Relaxed surfaces of TiMoGa2Ge2 (F222)

Miller indices refer to the conventional cell with roughly a = 8.5 Å, b = 5.0 Å, c = 8.8 Å. A slab's termination, or an adsorbate's site, needn't be the most stable one. Unless it was free, the lattice is the bulk crystal's, which may come from another functional.

A (311) slab (6 Ga, 6 Ge, 3 Mo and 3 Ti atoms), relaxed in RPBE with the first 6 atoms held:
18
Lattice="5.1201 0 0 -1.3793 7.8756 0 0 0 20.145" pbc="T T F"
Ti 0 0 9.773
Ga 1.247 2.638 9.792
Ga 2.494 5.238 9.754
Ge 2.56 0.382 10.358
Mo 3.807 3.018 10.374
Ge -0.066 5.654 10.391
Ga 3.689 6.397 7.323
Ga 1.304 1.023 7.357
Ti 2.581 3.733 7.479
Ge 0.024 4.216 7.869
Ge 3.853 1.489 7.957
Mo 1.201 6.728 8.19
Ga -0.121 1.545 12.209
Ti 1.215 4.289 12.232
Mo -0.122 7.2 12.395
Ga 2.434 6.903 12.63
Ge 2.428 1.934 12.755
Ge 3.799 4.6 12.8

A (311) slab (6 Ga, 6 Ge, 3 Mo and 3 Ti atoms), relaxed in RPBE with the first 9 atoms held:
18
Lattice="5.1201 0 0 -1.3793 7.8756 0 0 0 20.145" pbc="T T F"
Ga 1.304 1.023 6.107
Ga 3.689 6.397 6.073
Ti 2.581 3.733 6.229
Ge 0.024 4.216 6.619
Ge 3.853 1.489 6.707
Mo 1.201 6.728 6.94
Ti 0 0 8.523
Ga 1.247 2.638 8.542
Ga 2.494 5.238 8.504
Mo 3.796 3.037 9.034
Ge -0.055 5.554 8.973
Ge 2.571 0.44 9.089
Ga -0.135 1.573 10.944
Ti 1.154 4.307 10.944
Mo -0.229 7.125 10.99
Ga 2.334 6.93 11.333
Ge 2.438 1.973 11.507
Ge 3.73 4.596 11.472

A (311) slab with CO added as an adsorbate (1 C, 6 Ga, 6 Ge, 3 Mo, 1 O and 3 Ti atoms), relaxed in RPBE with the first 9 atoms held:
20
Lattice="5.1201 0 0 -1.3793 7.8756 0 0 0 20.145" pbc="T T F"
Ge 2.428 1.934 6.139
Ge 3.799 4.6 6.095
Ga 2.434 6.903 6.265
Mo -0.122 7.2 6.5
Ga -0.121 1.545 6.686
Ti 1.215 4.289 6.662
Ge 2.56 0.382 8.537
Mo 3.807 3.018 8.521
Ge -0.066 5.654 8.504
Ti 5.1 0.041 8.962
Ga 1.237 2.639 9.02
Ga 2.482 5.206 9.056
Ge 3.917 1.467 10.942
Ge -0.111 4.084 10.866
Mo 1.312 6.587 10.928
Ga 1.384 1.105 11.412
Ga 3.868 6.491 11.382
Ti 2.474 3.714 11.527
C 1.866 5.687 12.539
O 2.197 4.762 13.324

A (311) slab with CO added as an adsorbate (1 C, 6 Ga, 6 Ge, 3 Mo, 1 O and 3 Ti atoms), relaxed in RPBE with the first 9 atoms held:
20
Lattice="5.1201 0 0 -1.3793 7.8756 0 0 0 20.145" pbc="T T F"
Ge 2.428 1.934 6.139
Ge 3.799 4.6 6.095
Ga 2.434 6.903 6.265
Mo -0.122 7.2 6.5
Ga -0.121 1.545 6.686
Ti 1.215 4.289 6.662
Ge 2.56 0.382 8.537
Mo 3.807 3.018 8.521
Ge -0.066 5.654 8.504
Ga 1.225 2.647 8.948
Ga 2.49 5.287 8.878
Ti 0.002 0.033 8.952
Mo 1.296 6.639 10.822
Ge 3.96 1.404 10.943
Ge 0.106 4.074 10.996
Ti 2.677 3.672 11.127
Ga 1.405 1.11 11.248
Ga 3.82 6.28 11.245
C 1.332 6.669 12.817
O 1.353 6.685 13.991
